Computed properties of Sr2AlInBi4 (P4/mmm)

Sr2AlInBi4 was built from SrInBi2 (P4/mmm; itself a constructed crystal) by making a 1 + 1 superlattice of In and Al (110) planes.

r2SCAN: meta-GGA DFT (our DFT code), gave the structure
PBEsol: plane-wave DFT (our DFT code), relaxed for itself
HISS+SOC: hybrid DFT (our DFT code), relaxed for itself
PET-MAD-S 1.6: machine-learned potential, relaxed for itself

Computing times, on virtual CPUs of a shared AMD EPYC server
Method | k-points | One run
r2SCAN (our DFT code) | 7×5×5 | 45 s on 1 CPU
r2SCAN (VASP) | 7×5×5 | not given
PBEsol (our DFT code) | 7×5×5 | 26 s on 1 CPU
mTASK (VASP) | 7×5×5 | not given
r2SCAN+D4 (our DFT code) | 7×5×5 | 26 s on 1 CPU
HSE06 (our DFT code) | 7×5×5 | 56 s on 6 CPUs
HISS+SOC (our DFT code) | 7×5×5 | 2.9 min on 16 CPUs
PET-MAD-S 1.6 | n/a | under 1 s on 1 CPU
One run is the wall time to compute the 8-atom cell from scratch, at fixed geometry with those k-points, plus any analysis of its bands, orbitals and charges, which differs between methods.

A machine-learned potential finds that this structure, once disturbed, distorts and gains at least 6 meV per atom. HISS+SOC tends to make a metal's bands too wide and its moments too large, so a GGA is often nearer to measurement. HISS is a doubly range-separated hybrid on PBE, with exact exchange only at middle range. The density of states is a broadened average over interpolated bands, and can be 20% or more from the value at the Fermi level itself. A review of the runs doubts the density of states, as the k-mesh, or the interpolation on it, may be too coarse.

The crystal is tetragonal (P4/mmm). Its primitive cell in POSCAR format:
Sr2AlInBi4
1.0
4.8344 0 0
0 7.1119 0
0 0 7.1119
Sr Al In Bi
2 1 1 4
Direct
0 0 0
0 0.5 0.5
0 0.5 0
0 0 0.5
0.5 0.2565 0.2435
0.5 0.7435 0.7565
0.5 0.7435 0.2435
0.5 0.2565 0.7565

At 0 K, PBEsol finds a vibration that is very soft or unstable.

Property | Method and value
Formation energy (eV/atom) | r2SCAN gives −0.391, PBEsol gives −0.401, PET-MAD-S 1.6 gives −0.421
Volume per atom (Å³) | r2SCAN gives 30.56, PBEsol gives 29.27, HISS+SOC gives 30.65, PET-MAD-S 1.6 gives 30.33
Bulk modulus (GPa) | PBEsol gives 43, PET-MAD-S 1.6 gives 38
Density of states within 0.4 eV of E_F (states/eV per atom) | r2SCAN gives 0.47, PBEsol gives 0.49, HISS+SOC gives 0.41

It has no band gap in r2SCAN, and the states at the Fermi level are mainly Bi p. It has none in HSE06 or HISS+SOC either.